Relaxed crystal structures

BiSb (R3m), relaxed in rev-vdW-DF2:
{"group": "R3m", "cell": {"a": 4.468, "c": 11.662}, "sites": [["Bi", "3a", 0, 0, 0], ["Sb", "3a", 0, 0, 0.4686]]}

Ga2BiSb (I-42d), relaxed in rev-vdW-DF2:
{"group": "I-42d", "cell": {"a": 6.298, "c": 12.567}, "sites": [["Ga", "8d", 0.2604, 0.25, 0.125], ["Bi", "4a", 0, 0, 0], ["Sb", "4b", 0, 0, 0.5]]}

Sr2Bi (I4/mmm), relaxed in rev-vdW-DF2:
{"group": "I4/mmm", "cell": {"a": 5.067, "c": 17.985}, "sites": [["Sr", "4c", 0, 0.5, 0], ["Sr", "4e", 0, 0, 0.1769], ["Bi", "4e", 0, 0, 0.3643]]}

Pt2TlBi (P-6m2), relaxed in rev-vdW-DF2:
{"group": "P-6m2", "cell": {"a": 4.327, "c": 5.537}, "sites": [["Pt", "2g", 0, 0, 0.2482], ["Tl", "1c", "1/3", "2/3", 0], ["Bi", "1f", "2/3", "1/3", 0.5]]}

LaSnBi (Cmcm), relaxed in rev-vdW-DF2:
{"group": "Cmcm", "cell": {"a": 4.678, "b": 17.62, "c": 4.497}, "sites": [["La", "4c", 0, 0.1021, 0.25], ["Sn", "4c", 0, 0.4452, 0.25], ["Bi", "4c", 0, 0.7486, 0.25]]}

Li3YBi2 (P-3m1), relaxed in rev-vdW-DF2:
{"group": "P-3m1", "cell": {"a": 4.623, "c": 7.249}, "sites": [["Li", "1a", 0, 0, 0], ["Li", "2d", "1/3", "2/3", 0.1509], ["Y", "1b", 0, 0, 0.5], ["Bi", "2d", "1/3", "2/3", 0.7469]]}

LaSnBi (P4/nmm), relaxed in rev-vdW-DF2:
{"group": "P4/nmm", "origin": 2, "cell": {"a": 4.608, "c": 8.863}, "sites": [["Sn", "2a", 0.75, 0.25, 0], ["La", "2c", 0.25, 0.25, 0.3034], ["Bi", "2c", 0.25, 0.25, 0.6766]]}
